Relaxed structures from a DFT study of Al on Ga's site next to interstitial N in GaN (P63mc)

They can include metastable forms, forms that only their symmetry keeps from distorting, and reference structures, such as a clean host or a free molecule. Many lattices were held, and may come from another functional. Learned potentials proposed many of the starting structures, and made any amorphous part.

A supercell with the defect (1 Al, 77 Ga and 79 N atoms, net moment 1 μB), relaxed in HSE06:
157
Lattice="11.1438 -2.7574 5.1846 -1.592 -8.2721 10.3692 6.3679 -5.5148 -10.3692" pbc="T T T"
N 8.015 -6.503 -8.424
Ga 6.374 -7.328 -7.776
N 9.563 -7.357 -5.823
N 12.759 -7.351 -5.821
N 6.368 -7.343 -5.822
N 4.746 -4.608 -5.773
Ga 6.372 -9.185 -5.192
Ga 7.966 -6.451 -5.168
Ga 4.771 -6.448 -5.163
Ga 11.158 -6.439 -5.183
N 6.379 -9.187 -3.24
N 9.549 -9.195 -3.226
N 12.726 -9.192 -3.224
N 15.917 -9.157 -3.22
N 4.774 -6.439 -3.217
N 7.945 -6.436 -3.223
N 11.095 -6.431 -3.232
N 14.199 -6.421 -3.221
N 3.178 -3.677 -3.217
N 6.366 -3.675 -3.25
Ga 4.788 -10.101 -2.616
Ga 7.959 -10.117 -2.59
Ga 11.139 -10.117 -2.588
Ga 14.322 -10.109 -2.592
Ga 6.361 -7.359 -2.581
Ga 9.528 -7.359 -2.585
Ga 12.66 -7.355 -2.582
Ga 4.777 -4.596 -2.598
Ga 7.952 -4.594 -2.597
Ga 15.719 -7.365 -2.505
N 6.379 -12.884 -0.736
N 4.78 -10.117 -0.668
N 7.955 -10.122 -0.633
N 11.141 -10.114 -0.634
N 14.325 -10.108 -0.638
N 3.181 -7.351 -0.637
N 6.365 -7.363 -0.628
N 9.542 -7.361 -0.632
N 12.717 -7.355 -0.627
N 4.783 -4.597 -0.644
N 7.959 -4.6 -0.643
N 11.137 -4.601 -0.644
N 3.195 -1.841 -0.641
Al 4.827 -11.92 -0.151
Ga 7.948 -11.971 -0.009
Ga 11.15 -11.953 -0.001
Ga 14.328 -11.948 -0.005
Ga 3.192 -9.197 0.003
Ga 6.359 -9.209 0.002
Ga 9.545 -9.201 0.005
Ga 12.73 -9.193 0.006
Ga 4.774 -6.435 -0.002
Ga 7.954 -6.437 0.002
Ga 11.129 -6.435 0.008
Ga 14.3 -6.425 0.024
Ga 3.191 -3.679 -0.007
Ga 6.372 -3.678 -0.002
Ga 9.55 -3.678 -0.006
Ga 1.604 -0.905 -0.021
N 5.412 -12.054 1.595
N 14.342 -11.943 1.946
N 4.155 -11.631 1.874
N 1.559 -6.389 1.949
N 3.203 -3.703 1.947
N 9.559 -3.679 1.947
N 9.583 -14.721 1.955
N 8.086 -11.971 1.95
N 11.197 -11.948 1.952
N 6.344 -9.194 1.965
N 9.542 -9.197 1.959
N 12.734 -9.189 1.958
N 3.098 -9.073 1.952
N 4.779 -6.429 1.954
N 7.962 -6.433 1.957
N 11.138 -6.435 1.959
N 6.383 -3.68 1.953
Ga 9.638 -12.883 2.595
Ga 12.769 -12.872 2.597
Ga 7.95 -10.136 2.587
Ga 11.143 -10.112 2.592
Ga 14.323 -10.11 2.598
Ga 4.675 -9.917 2.633
Ga 9.55 -7.359 2.594
Ga 12.729 -7.353 2.597
Ga 3.148 -7.274 2.594
Ga 6.374 -7.344 2.592
Ga 1.581 -4.564 2.585
Ga 4.795 -4.599 2.593
Ga 7.972 -4.594 2.596
Ga 11.147 -4.595 2.59
Ga 3.23 -1.885 2.59
Ga 6.396 -1.846 2.597
Ga 6.609 -12.999 2.655
N 14.387 -15.601 4.534
N 1.591 -10.111 4.542
N 7.956 -10.115 4.544
N 11.142 -10.11 4.546
N 9.553 -7.35 4.548
N 3.186 -7.337 4.546
N 6.374 -7.346 4.547
N 12.734 -7.347 4.548
N 1.596 -4.582 4.538
N 4.786 -4.591 4.548
N 11.15 -4.589 4.547
N 6.382 -12.879 4.56
N 9.567 -12.873 4.551
N 12.746 -12.87 4.552
N 4.769 -10.091 4.554
N 7.977 -4.581 4.553
Ga 12.773 -14.705 5.201
Ga 4.768 -11.946 5.159
Ga 7.978 -11.945 5.196
Ga 11.154 -11.948 5.189
Ga 3.166 -9.175 5.194
Ga 6.375 -9.185 5.187
Ga 9.55 -9.189 5.179
Ga 12.732 -9.186 5.181
Ga 1.594 -6.419 5.173
Ga 4.781 -6.428 5.187
Ga 7.967 -6.423 5.183
Ga 11.144 -6.424 5.184
Ga 3.191 -3.679 5.189
Ga 6.378 -3.67 5.189
Ga 9.572 -3.646 5.184
N 7.951 -11.943 7.141
N 11.117 -11.932 7.14
N 3.182 -9.19 7.139
N 6.366 -9.188 7.136
N 9.541 -9.18 7.134
N 1.608 -6.428 7.116
N 4.779 -6.435 7.138
N 7.959 -6.426 7.136
N 11.133 -6.407 7.137
Ga 0.024 -7.37 7.718
Ga 9.537 -12.867 7.774
Ga 12.705 -12.851 7.771
Ga 1.592 -10.11 7.778
Ga 4.776 -10.112 7.77
Ga 7.956 -10.105 7.775
Ga 11.131 -10.096 7.771
Ga 3.188 -7.352 7.776
Ga 6.369 -7.351 7.774
Ga 9.551 -7.342 7.771
N 4.784 -10.115 9.724
N 7.962 -10.111 9.725
N 11.146 -10.107 9.724
N 3.194 -7.358 9.726
N 6.374 -7.355 9.726
N 9.556 -7.346 9.724
Ga 11.138 -11.952 10.351
Ga 3.195 -9.194 10.366
Ga 6.373 -9.192 10.365
Ga 9.553 -9.186 10.356
N 11.147 -11.969 12.295
N 6.386 -9.193 12.32
N 9.563 -9.189 12.305
Ga 7.975 -10.114 12.95
